Relaxed surfaces of Sb4Se5S (P21/m)

Miller indices refer to the conventional cell with roughly a = 11.9 Å, b = 4.0 Å, c = 11.5 Å, beta = 89.4°. A slab's termination, or an adsorbate's site, needn't be the most stable one. Unless it was free, the lattice is the bulk crystal's, which may come from another functional.

A (100) slab (2 S, 8 Sb and 10 Se atoms), relaxed in r2SCAN+rVV10 with the first 6 atoms held:
20
Lattice="3.9653 0 0 0 11.5484 0 0 0 25.3146" pbc="T T F"
Se 2.974 5.318 11.232
Sb 2.974 0.599 11.424
Se 0.991 2.405 12.217
Se 2.974 8.147 13.189
Sb 0.991 6.334 13.997
Se 0.991 11.094 14.174
Se 2.974 9.456 7.105
Se 0.991 6.459 7.972
Sb 0.991 11.168 7.964
Se 2.974 1.681 9.074
Sb 2.974 7.718 9.212
Sb 0.991 3.923 10.054
Se 0.991 10.191 10.333
S 2.974 4.609 15.134
Sb 2.974 9.691 15.315
Sb 0.991 2.11 16.149
S 0.991 7.427 16.19
Sb 2.974 5.603 17.345
Se 2.974 0.847 17.369
Se 0.991 3.871 18.2

A (30-1) slab (6 S, 24 Sb and 30 Se atoms), relaxed in r2SCAN+rVV10 with the first 28 atoms held:
60
Lattice="3.9653 0 0 0 36.8105 0 0 0 27.9845" pbc="T T F"
Sb 0.991 11.908 11.73
Sb 2.974 25.92 11.779
Se 2.974 13.874 11.891
Sb 0.991 29.559 11.926
Sb 2.974 18.169 12.292
Se 0.991 33.853 12.327
Sb 0.991 21.807 12.439
Sb 2.974 35.819 12.488
Se 0.991 1.207 12.908
Sb 2.974 3.723 13.096
Se 0.991 25.001 13.311
Se 2.974 28.108 13.282
Se 0.991 5.39 13.775
S 0.991 16.914 13.943
S 2.974 19.896 14.042
Se 2.974 31.42 14.209
Se 0.991 8.702 14.703
Se 2.974 11.809 14.673
Sb 0.991 33.088 14.888
Se 2.974 35.603 15.076
Sb 0.991 0.991 15.497
Sb 2.974 15.003 15.545
Se 2.974 2.957 15.657
Sb 0.991 18.642 15.693
Sb 2.974 7.252 16.058
Se 0.991 22.936 16.094
Sb 0.991 10.89 16.206
Sb 2.974 24.902 16.254
Se 0.991 30.802 7.232
Se 2.974 34.159 7.685
Se 0.991 7.926 8.531
Sb 2.974 29.309 8.537
Sb 2.974 9.877 8.795
Sb 0.991 32.891 8.866
Se 0.991 12.075 9.159
Sb 2.974 14.667 9.389
Se 0.991 16.373 9.766
S 0.991 27.913 10.121
Se 2.974 5.366 10.386
S 2.974 30.881 10.379
Se 2.974 22.752 10.913
Sb 0.991 7.039 11.04
Se 0.991 19.626 10.955
Se 2.974 9.683 11.356
Se 0.991 27.128 16.628
Sb 2.974 29.771 16.944
Se 2.974 17.184 17.03
Se 0.991 14.059 17.071
S 0.991 5.93 17.605
Se 0.991 31.444 17.599
S 2.974 8.897 17.864
Se 2.974 20.437 18.219
Sb 0.991 22.144 18.595
Se 2.974 24.735 18.826
Sb 2.974 3.92 19.118
Sb 0.991 26.934 19.19
Sb 0.991 7.502 19.448
Se 2.974 28.884 19.454
Se 0.991 2.651 20.299
Se 2.974 6.009 20.753

A (301) slab (6 S, 24 Sb and 30 Se atoms), relaxed in r2SCAN+rVV10 with the first 28 atoms held:
60
Lattice="3.9653 0 0 0 36.5228 0 0 0 28.2025" pbc="T T F"
Sb 2.974 24.499 11.787
Sb 0.991 10.583 11.905
Se 0.991 22.521 11.955
Sb 2.974 6.951 12.1
Sb 0.991 18.163 12.306
Se 2.974 2.593 12.452
Sb 2.974 14.531 12.502
Sb 0.991 0.615 12.619
S 2.974 35.131 13.14
Sb 0.991 32.638 13.216
Se 0.991 8.397 13.443
Se 2.974 11.472 13.47
Se 2.974 30.968 13.852
Se 2.974 19.629 13.997
Se 0.991 16.391 14.206
Se 0.991 5.053 14.351
Se 0.991 24.548 14.733
Se 2.974 27.624 14.759
Sb 2.974 3.383 14.986
S 0.991 0.89 15.063
Sb 2.974 35.405 15.584
Sb 0.991 21.489 15.701
Se 0.991 33.427 15.751
Sb 2.974 17.858 15.897
Sb 0.991 29.069 16.102
Se 2.974 13.5 16.248
Sb 2.974 25.438 16.298
Sb 0.991 11.522 16.415
Se 2.974 5.45 7.273
Se 0.991 2.1 7.7
Sb 0.991 6.963 8.561
Se 2.974 28.255 8.641
Sb 2.974 3.357 8.894
Sb 0.991 26.303 8.891
S 2.974 24.278 9.357
Sb 0.991 21.75 9.454
Se 2.974 20.037 9.814
Se 2.974 8.612 10.125
Se 0.991 30.827 10.486
Se 0.991 5.377 10.562
Se 0.991 13.603 10.945
Se 2.974 16.712 10.98
Sb 2.974 29.167 11.133
S 0.991 26.535 11.307
S 2.974 9.485 16.896
Sb 0.991 6.853 17.069
Se 0.991 19.309 17.222
Se 2.974 22.417 17.257
Se 2.974 30.643 17.641
Se 2.974 5.193 17.716
Se 0.991 27.409 18.078
Se 0.991 15.984 18.388
Sb 2.974 14.271 18.748
S 0.991 11.743 18.846
Sb 2.974 9.718 19.312
Sb 0.991 32.664 19.309
Se 0.991 7.766 19.562
Sb 2.974 29.058 19.642
Se 2.974 33.92 20.502
Se 0.991 30.571 20.929

A (10-1) slab (4 S, 16 Sb and 20 Se atoms), relaxed in r2SCAN+rVV10:
40
Lattice="3.9653 0 0 0 16.7646 0 0 0 31.9468" pbc="T T F"
Se 2.974 11.536 7.629
Se 0.991 8.345 8.718
Se 0.991 4.838 8.915
Sb 2.974 3.136 9.34
Sb 0.991 10.946 9.259
Se 0.991 0.688 10.301
Sb 2.974 7.54 10.511
Sb 2.974 15.336 10.92
S 2.974 9.789 11.491
Se 0.991 13.504 11.664
Se 2.974 3.535 11.921
S 0.991 7.044 12.609
Sb 0.991 1.667 12.7
Se 2.974 16.307 13.312
Sb 0.991 9.359 13.431
Sb 0.991 13.888 14.312
Se 2.974 12.108 14.435
Sb 2.974 6.077 14.835
Se 2.974 2.844 15.318
Se 2.974 8.669 15.31
Se 0.991 0.036 16.637
Se 0.991 5.861 16.628
Sb 0.991 2.628 17.111
Se 0.991 13.361 17.512
Sb 2.974 11.581 17.635
Sb 2.974 16.11 18.516
Se 0.991 9.162 18.634
Sb 2.974 7.037 19.246
S 2.974 1.661 19.338
Se 0.991 5.169 20.026
Se 2.974 11.965 20.282
S 0.991 15.68 20.456
Sb 0.991 10.133 21.027
Sb 0.991 1.165 21.435
Se 2.974 8.016 21.646
Sb 0.991 5.568 22.607
Sb 2.974 14.523 22.688
Se 2.974 3.866 23.032
Se 2.974 0.36 23.229
Se 0.991 13.933 24.318
